Relaxed structures: Fm-3m Ir(100) on Pm-3m Ti3InN(100)

5 cells of Ir(100) on 2 of Ti3InN(100), with [031] along [011]; the film is strained by −2.5% and −2.5% in the plane and +1.9% along its normal. The learned potential PET-MAD placed the film on the substrate, for up to three pairs of terminations. DFT then relaxed up to 6 Å on each side of the interface, with the rest of the substrate held and the rest of the film rigid, and the same atoms of each slab alone.

The interface (In6Ir35N6Ti18), relaxed in r2SCAN+rVV10:
65
Lattice="4.1785 4.1785 0 -4.1785 4.1785 0 0 0 38.4" pbc="T T F"
In -0.001 4.176 6.937
In -0.001 8.355 6.937
Ti -2.09 2.089 7.125
Ti 2.088 2.089 7.125
Ti -0.004 2.088 9.055
Ti -2.088 4.18 9.058
Ti 2.091 4.18 9.058
Ti -0.004 6.267 9.055
N 2.086 2.091 9.178
N 2.086 6.269 9.178
In 0.001 0.003 11.204
Ti -2.086 2.092 11.215
Ti 2.092 2.092 11.215
In 0.001 4.181 11.204
Ti 0.01 2.013 13.299
N -2.087 2.094 13.264
N 2.092 2.094 13.334
Ti -2.006 4.191 13.3
Ti 2.012 4.176 13.3
Ti -0.005 6.353 13.3
Ti -2.088 2.094 15.331
In 0.004 0.007 15.399
In 0.003 4.182 15.399
Ti 2.094 2.096 15.454
N -2.087 2.098 17.242
N 2.092 2.099 17.472
Ti -0.046 1.637 17.788
Ti -1.623 4.139 17.789
Ti 1.628 4.236 17.791
Ti 0.051 6.742 17.792
Ir 2.093 2.097 19.545
Ir -0.412 2.955 19.844
Ir -2.943 3.771 19.844
Ir 2.951 4.603 19.843
Ir 0.42 5.419 19.844
Ir 0.44 1.271 21.791
Ir -2.085 2.098 21.753
Ir 1.267 3.751 21.79
Ir -1.259 4.623 21.791
Ir -0.432 7.103 21.791
Ir 2.093 2.098 23.735
Ir -0.418 2.936 23.718
Ir -2.923 3.765 23.718
Ir 2.931 4.61 23.718
Ir 0.426 5.439 23.718
Ir 0.422 1.263 25.678
Ir -2.085 2.099 25.678
Ir 1.257 3.77 25.678
Ir -1.25 4.606 25.678
Ir -0.414 7.113 25.678
Ir 2.093 2.097 27.641
Ir -0.414 2.932 27.641
Ir -2.921 3.768 27.641
Ir 2.929 4.604 27.641
Ir 0.422 5.44 27.641
Ir 0.423 1.26 29.596
Ir -2.084 2.095 29.596
Ir 1.259 3.767 29.596
Ir -1.248 4.602 29.596
Ir -0.413 7.109 29.596
Ir -0.41 2.93 31.473
Ir -2.917 3.765 31.473
Ir 2.933 4.601 31.473
Ir 0.425 5.437 31.473
Ir -2.082 6.272 31.473

The strained slab of Fm-3m Ir(100) alone (Ir35), relaxed in r2SCAN+rVV10:
35
Lattice="4.1785 4.1785 0 -4.1785 4.1785 0 0 0 25.6" pbc="T T F"
Ir -0.409 2.934 7.005
Ir -2.915 3.77 7.006
Ir 2.934 4.605 7.006
Ir 0.428 5.441 7.006
Ir -2.079 6.276 7.006
Ir 0.425 1.265 8.883
Ir -2.082 2.1 8.883
Ir 1.261 3.771 8.882
Ir -1.246 4.608 8.884
Ir -0.411 7.114 8.882
Ir 2.095 2.102 10.84
Ir -0.412 2.938 10.839
Ir -2.919 3.773 10.839
Ir 2.931 4.609 10.839
Ir 0.424 5.444 10.839
Ir 0.423 1.268 12.8
Ir -2.084 2.104 12.8
Ir 1.259 3.775 12.8
Ir -1.248 4.611 12.8
Ir -0.412 7.118 12.8
Ir 2.095 2.102 14.762
Ir -0.412 2.938 14.762
Ir -2.919 3.773 14.762
Ir 2.931 4.609 14.762
Ir 0.424 5.445 14.762
Ir 0.425 1.265 16.717
Ir -2.082 2.1 16.717
Ir 1.26 3.772 16.717
Ir -1.247 4.608 16.717
Ir -0.411 7.115 16.717
Ir 2.098 2.099 18.595
Ir -0.409 2.935 18.595
Ir -2.916 3.771 18.595
Ir 2.934 4.606 18.595
Ir 0.427 5.442 18.595

The interface (In6Ir35N6Ti18), relaxed in r2SCAN+rVV10:
65
Lattice="4.1785 4.1785 0 -4.1785 4.1785 0 0 0 38.4" pbc="T T F"
N -2.089 6.265 7
N 2.089 6.265 7
Ti -0.004 2.089 7.253
Ti -2.093 4.175 7.255
Ti 2.086 4.175 7.255
Ti -0.004 6.267 7.253
Ti 2.086 2.091 9.229
In -0.003 4.18 9.243
In 4.176 4.18 9.243
Ti 2.086 6.269 9.229
Ti -0.008 2.086 11.309
N 2.084 2.092 11.335
Ti -2.09 4.182 11.31
Ti 2.089 4.182 11.31
Ti -0.008 6.265 11.309
N 2.084 6.27 11.335
Ti 2.09 2.123 13.412
In -4.17 4.176 13.412
In -0.015 4.173 13.411
Ti 2.081 6.224 13.412
Ti -2.092 4.171 15.425
Ti -0.004 2.081 15.523
Ti 2.084 4.171 15.507
Ti -0.005 6.26 15.539
N 2.089 2.111 15.559
N 2.081 6.231 15.559
In -3.804 4.152 17.607
In -0.384 4.187 17.606
Ti 2.073 2.521 17.761
Ti 2.096 5.816 17.761
Ir -0.007 2.077 19.493
Ir -2.506 2.92 19.886
Ir 3.295 3.73 19.881
Ir 0.87 4.602 19.881
Ir -1.685 5.412 19.885
Ir 1.661 2.904 21.768
Ir -0.829 3.712 21.775
Ir -3.362 4.62 21.775
Ir 2.505 5.427 21.769
Ir -0.007 6.255 21.753
Ir -0.007 2.076 23.733
Ir -2.521 2.914 23.715
Ir 3.334 3.75 23.718
Ir 0.832 4.581 23.718
Ir -1.671 5.416 23.715
Ir 1.665 2.912 25.678
Ir -0.842 3.748 25.678
Ir -3.35 4.584 25.678
Ir 2.5 5.419 25.678
Ir -0.007 6.255 25.678
Ir -0.007 2.075 27.64
Ir -2.514 2.91 27.64
Ir 3.336 3.746 27.64
Ir 0.829 4.582 27.64
Ir -1.678 5.417 27.64
Ir 1.666 2.909 29.595
Ir -0.841 3.745 29.595
Ir -3.348 4.58 29.595
Ir 2.502 5.416 29.595
Ir -0.005 6.252 29.595
Ir -0.003 2.072 31.472
Ir -2.51 2.907 31.472
Ir 3.34 3.743 31.472
Ir 0.833 4.579 31.472
Ir -1.675 5.415 31.472
